Relaxed point defects in Ag2HgGeTe2S2 (C2)

Each is one defect in a periodic cell, named by the atoms that it adds and removes. Nearby atoms may have rearranged, and its site needn't be the most stable one. Unless it was free, the lattice is the bulk crystal's, which may come from another functional.

Fe in place of one Ge atom (Ag12FeGe5Hg6S12Te12, charge +1, atomic moments summing to 2.9 μB), loosely relaxed in r2SCAN+rVV10:
48
Lattice="4.1327 -8.8929 5.4029 4.1327 8.8929 5.4029 -5.0205 0 10.7058" pbc="T T T"
S 0.507 -1.453 1.906
Ag 1.696 -2.779 3.648
Ag 1.719 3.148 3.628
Te -0.244 1.277 4.51
Hg 4.064 -0.366 5.347
Hg 4.077 5.634 5.403
Hg 4.139 -6.208 5.471
Te 1.891 -1.782 6.231
Te 1.857 4.163 6.24
Ag 0.01 0.141 7.018
S 4.648 -4.417 7.349
S -1.97 -1.44 7.306
S 4.629 1.434 7.318
Fe 2.874 -3.332 8.077
Ge 2.871 2.598 8.083
Ge 2.874 8.573 8.082
S 1.115 -4.433 8.813
S 1.111 1.433 8.834
Ag -0.899 -2.99 8.933
Ag -0.8 3.063 8.947
Ag 5.747 0.152 9.13
Te 3.849 -1.771 9.913
Te -2.808 1.268 9.882
Te 3.891 4.183 9.905
Hg 1.627 -6.214 10.72
Hg 1.686 -0.363 10.828
Hg 1.675 5.634 10.781
Te -0.595 -1.815 11.504
Te -0.563 4.156 11.539
Te 6.006 1.274 11.648
Ag -2.474 0.069 12.365
Ag 4.084 -2.778 12.487
Ag 4.046 3.159 12.509
S 2.153 -4.42 12.676
S 2.151 1.47 12.706
Ge 0.365 -3.301 13.437
Ge 0.365 2.611 13.436
Ge 0.366 8.583 13.44
S -1.417 1.456 14.15
S -1.416 -4.436 14.184
S 5.246 -1.461 14.253
Ag 3.222 0.078 14.474
Te 1.287 4.157 15.334
Te 1.329 -1.798 15.357
Te 3.545 1.246 16.978
Ag 1.641 -2.969 17.926
Ag 1.545 3.035 17.914
S 2.703 -1.437 19.572
